Relaxed structures from a DFT study of the Si-terminated fluorite NiSi2(111) / 8 C atoms per nm² / Si-terminated fluorite NiSi2(111) junction

They can include metastable forms and reference structures, such as a clean host or a free molecule. Learned potentials proposed many of the starting structures, and made any amorphous part.

One of the parted halves (Ni20Si39), relaxed in r2SCAN with the first 30 atoms held:
59
Lattice="6.5966 0 0 -3.2983 9.5214 0 0 0 40" pbc="T T F"
Si 2.343 0.091 25.432
Si 5.641 1.995 25.432
Si 2.343 3.9 25.432
Si -0.956 5.804 25.432
Si 2.343 7.708 25.432
Ni 0.144 0.091 26.21
Ni 3.442 1.995 26.21
Ni 0.144 3.9 26.21
Ni 3.442 5.804 26.21
Ni 0.144 7.708 26.21
Si 4.542 0.091 26.987
Si 1.243 1.995 26.987
Si 4.542 3.9 26.987
Si 1.243 5.804 26.987
Si -2.055 7.708 26.987
Si 0.144 0.091 28.542
Si 3.442 1.995 28.542
Si 0.144 3.9 28.542
Si 3.442 5.804 28.542
Si 0.144 7.708 28.542
Ni 4.542 0.091 29.319
Ni 1.243 1.995 29.319
Ni 4.542 3.9 29.319
Ni 1.243 5.804 29.319
Ni -2.055 7.708 29.319
Si 2.343 0.091 30.097
Si 5.641 1.995 30.097
Si 2.343 3.9 30.097
Si -0.956 5.804 30.097
Si 2.343 7.708 30.097
Si 0.135 0.13 19.308
Si 0.134 3.861 19.308
Si 3.432 5.778 19.323
Si 0.135 7.735 19.324
Ni 1.212 5.821 20.027
Ni -2.084 7.689 20.026
Ni 4.563 0.057 20.083
Ni 1.238 1.996 20.084
Ni 4.561 3.931 20.085
Si 2.35 0.102 20.692
Si 5.619 1.995 20.717
Si 2.349 3.888 20.695
Si -0.962 5.815 20.73
Si 2.337 7.696 20.73
Si 4.524 0.112 22.312
Si 1.24 1.998 22.304
Si 4.524 3.88 22.313
Si 1.247 5.796 22.29
Si -2.051 7.718 22.29
Ni 2.331 0.086 23.123
Ni 5.644 1.997 23.135
Ni 2.331 3.908 23.123
Ni -0.955 5.806 23.104
Ni 2.343 7.709 23.105
Si 0.14 0.093 23.874
Si 3.432 1.996 23.865
Si 0.141 3.901 23.873
Si 3.443 5.805 23.87
Si 0.144 7.71 23.87
